Relaxed structures: Fm-3m KF(100) on R-3c Ga2O3(10-11)

5 cells of KF(100) on 3 of Ga2O3(10-11), with [001] along [1-10-1]; the film is strained by +4.2% and −3.1% in the plane and +0.0% along its normal. The learned potential PET-MAD placed the film on the substrate, for up to three pairs of terminations. DFT then relaxed up to 6 Å on each side of the interface, with the rest of the substrate held and the rest of the film rigid, and the same atoms of each slab alone.

The interface (35 F, 54 Ga, 35 K and 81 O atoms), relaxed in r2SCAN+rVV10:
205
Lattice="2.4927 4.6996 0 -12.4637 4.6996 0 0 0 50.4" pbc="T T F"
O -8.932 4.528 6.866
O -3.947 4.528 6.866
O 1.039 4.528 6.866
Ga -7.424 3.928 7.609
Ga -2.439 3.928 7.609
Ga -9.917 8.627 7.609
O -6.186 2.564 7.718
O -1.2 2.564 7.718
O -8.678 7.264 7.718
Ga -2.193 0.969 8.073
Ga -9.672 5.668 8.073
Ga -4.686 5.668 8.073
O -11.502 5.424 8.357
O -6.516 5.424 8.357
O -1.531 5.424 8.357
O -8.264 3.15 9.172
O -3.278 3.15 9.172
O -10.757 7.849 9.172
Ga -4.959 2.318 9.271
Ga 0.027 2.318 9.271
Ga -7.451 7.018 9.271
O -1.404 0.952 9.836
O -8.883 5.652 9.836
O -3.897 5.652 9.836
Ga -7.482 4.293 10.42
Ga -2.497 4.293 10.42
Ga -9.975 8.993 10.42
O -5.724 3.575 10.612
O -0.738 3.575 10.612
O -8.216 8.275 10.612
O -11.687 6.022 11.079
O -6.702 6.022 11.079
O -1.716 6.022 11.079
Ga -9.963 5.304 11.434
Ga -4.978 5.304 11.434
Ga 0.008 5.304 11.434
O -8.486 3.942 11.955
O -3.5 3.942 11.955
O 1.485 3.942 11.955
Ga -4.986 2.582 12.329
Ga 0 2.582 12.329
Ga -7.478 7.282 12.329
O -1.736 1.837 12.704
O -9.215 6.537 12.704
O -4.229 6.537 12.704
O -10.727 4.328 13.143
O -5.742 4.328 13.143
O -0.756 4.328 13.143
Ga -7.478 3.583 13.518
Ga -2.493 3.583 13.518
Ga -9.971 8.283 13.518
O -4.005 2.238 13.951
O 0.98 2.238 13.951
O -6.498 6.938 13.951
Ga -9.971 5.593 14.384
Ga -4.986 5.593 14.384
Ga 0 5.593 14.384
O -8.235 4.848 14.759
O -3.249 4.848 14.759
O 1.736 4.848 14.759
O -6.722 2.64 15.198
O -1.736 2.64 15.198
O -9.215 7.339 15.198
Ga -4.985 1.894 15.574
Ga 0 1.895 15.574
Ga -7.478 6.594 15.574
O -10.951 5.249 16.006
O -5.966 5.249 16.006
O -0.98 5.249 16.006
Ga -7.478 3.905 16.439
Ga -2.493 3.905 16.439
Ga -9.971 8.604 16.439
O -4.229 3.159 16.814
O 0.756 3.159 16.814
O -6.722 7.859 16.814
O -0.756 0.951 17.253
O -8.235 5.65 17.253
O -3.249 5.65 17.253
Ga -9.971 4.905 17.629
Ga -4.986 4.905 17.629
Ga 0 4.905 17.629
O -6.498 3.561 18.061
O -1.513 3.561 18.061
O -8.991 8.26 18.061
Ga -4.986 2.216 18.494
Ga 0 2.216 18.494
Ga -7.478 6.915 18.494
O -3.249 1.471 18.869
O -10.727 6.17 18.869
O -5.742 6.17 18.869
O -9.215 3.962 19.308
O -4.229 3.962 19.308
O 0.756 3.962 19.308
Ga -7.482 3.216 19.69
Ga -2.487 3.21 19.697
Ga -9.972 7.922 19.692
O -0.992 1.865 20.085
O -8.481 6.57 20.068
O -3.504 6.555 20.057
Ga -9.986 5.208 20.547
Ga -4.997 5.194 20.569
Ga 0.015 5.2 20.562
O -11.694 4.466 20.933
O -1.713 4.471 20.932
O -6.714 4.473 20.953
O -3.24 2.229 21.41
O -10.724 6.923 21.4
O -5.74 6.92 21.402
Ga -7.508 6.244 21.632
Ga -2.495 6.174 21.576
Ga -0.016 1.503 21.673
O 1.055 4.845 22.145
O -8.899 4.866 22.125
O -3.917 4.836 22.164
Ga -7.453 3.491 22.698
Ga -9.956 8.15 22.719
O -5.783 2.635 22.816
Ga -2.469 3.45 22.753
O -0.793 2.651 22.936
O -8.26 7.352 22.93
O -11.568 5.081 23.558
O -1.589 5.088 23.616
O -6.519 5.054 23.704
Ga -9.733 4.797 23.819
Ga 0.246 4.773 23.868
Ga -4.689 4.85 23.904
O -6.159 7.951 24.226
Ga -4.952 1.895 24.348
O 1.295 3.224 24.255
O -3.719 3.259 24.327
Ga 0.086 1.771 24.579
Ga -7.37 6.52 24.574
O -1.588 1.226 25.107
O -9.024 5.9 25.075
O -3.946 5.981 25.149
F -11.569 6.028 26.24
F -6.832 6.475 26.421
K -9.942 8.13 26.584
K -7.928 3.963 26.725
K -4.706 5.209 27.61
K -1.371 6.041 27.626
K -0.816 2.247 27.815
F -5.95 2.896 27.763
F -2.715 3.788 27.884
F 0.653 4.425 27.905
F -8.441 4.229 30.233
K -6.135 2.851 30.298
F -4.948 5.239 30.318
K -10.668 5.575 30.338
F -1.416 6.084 30.337
K -7.169 6.567 30.321
F -9.375 7.9 30.327
F -0.443 2.204 30.386
K -2.701 3.755 30.384
K 0.79 4.565 30.38
K -0.44 2.313 32.967
F -6.174 2.783 32.967
F -2.684 3.723 32.967
K -8.417 4.192 32.967
F 0.806 4.662 32.967
K -4.927 5.132 32.967
F -10.66 5.602 32.967
K -1.437 6.072 32.967
F -7.171 6.542 32.967
K -9.414 7.952 32.967
F -0.44 2.313 35.605
K -6.174 2.783 35.605
K -2.684 3.723 35.605
F -8.417 4.192 35.605
K 0.806 4.662 35.605
F -4.927 5.132 35.605
K -10.66 5.602 35.605
F -1.437 6.072 35.605
K -7.171 6.542 35.605
F -9.414 7.952 35.605
K -0.44 2.313 38.243
F -6.174 2.783 38.243
F -2.684 3.723 38.243
K -8.417 4.192 38.243
F 0.806 4.662 38.243
K -4.927 5.132 38.243
F -10.66 5.602 38.243
K -1.437 6.072 38.243
F -7.171 6.542 38.243
K -9.414 7.952 38.243
F -0.439 2.316 40.896
K -6.163 2.79 40.882
K -2.674 3.73 40.882
F -8.415 4.195 40.896
K 0.816 4.67 40.882
F -4.926 5.135 40.896
K -10.65 5.61 40.882
F -1.436 6.075 40.896
K -7.16 6.55 40.882
F -9.413 7.955 40.896
K -0.44 2.312 43.522
F -6.174 2.781 43.499
F -2.684 3.721 43.499
K -8.417 4.192 43.522
F 0.806 4.661 43.499
K -4.927 5.132 43.522
F -10.661 5.601 43.499
K -1.437 6.072 43.522
F -7.171 6.54 43.499
K -9.414 7.952 43.522

The strained slab of Fm-3m KF(100) alone (35 F and 35 K atoms), relaxed in r2SCAN+rVV10:
70
Lattice="2.4927 4.6996 0 -12.4637 4.6996 0 0 0 30.24" pbc="T T F"
K -0.45 2.301 7.203
F -6.184 2.771 7.222
F -2.694 3.711 7.222
K -8.427 4.181 7.203
F 0.796 4.651 7.222
K -4.937 5.121 7.203
F -10.671 5.591 7.222
K -1.447 6.061 7.203
F -7.181 6.531 7.222
K -9.424 7.941 7.203
F -0.451 2.302 9.836
K -6.184 2.771 9.846
K -2.694 3.711 9.846
F -8.428 4.181 9.836
K 0.796 4.651 9.846
F -4.938 5.121 9.836
K -10.671 5.591 9.846
F -1.448 6.061 9.836
K -7.181 6.531 9.846
F -9.425 7.941 9.836
K -0.45 2.301 12.483
F -6.184 2.771 12.483
F -2.694 3.711 12.483
K -8.427 4.181 12.483
F 0.796 4.651 12.483
K -4.937 5.121 12.483
F -10.671 5.591 12.483
K -1.447 6.061 12.483
F -7.181 6.531 12.483
K -9.424 7.941 12.483
F -0.45 2.301 15.121
K -6.184 2.771 15.121
K -2.694 3.711 15.121
F -8.427 4.181 15.121
K 0.796 4.651 15.121
F -4.937 5.121 15.121
K -10.671 5.591 15.121
F -1.447 6.061 15.121
K -7.181 6.531 15.121
F -9.424 7.941 15.121
K -0.45 2.301 17.758
F -6.184 2.771 17.758
F -2.694 3.711 17.758
K -8.427 4.181 17.758
F 0.796 4.651 17.758
K -4.937 5.121 17.758
F -10.671 5.591 17.758
K -1.447 6.061 17.758
F -7.181 6.531 17.758
K -9.424 7.941 17.758
F -0.449 2.304 20.412
K -6.173 2.779 20.398
K -2.684 3.719 20.398
F -8.425 4.184 20.412
K 0.806 4.659 20.398
F -4.936 5.124 20.412
K -10.66 5.598 20.398
F -1.446 6.064 20.412
K -7.17 6.538 20.398
F -9.423 7.944 20.412
K -0.45 2.301 23.037
F -6.184 2.769 23.015
F -2.694 3.709 23.015
K -8.427 4.181 23.037
F 0.796 4.649 23.015
K -4.937 5.12 23.037
F -10.671 5.589 23.015
K -1.447 6.06 23.037
F -7.181 6.529 23.015
K -9.424 7.94 23.037
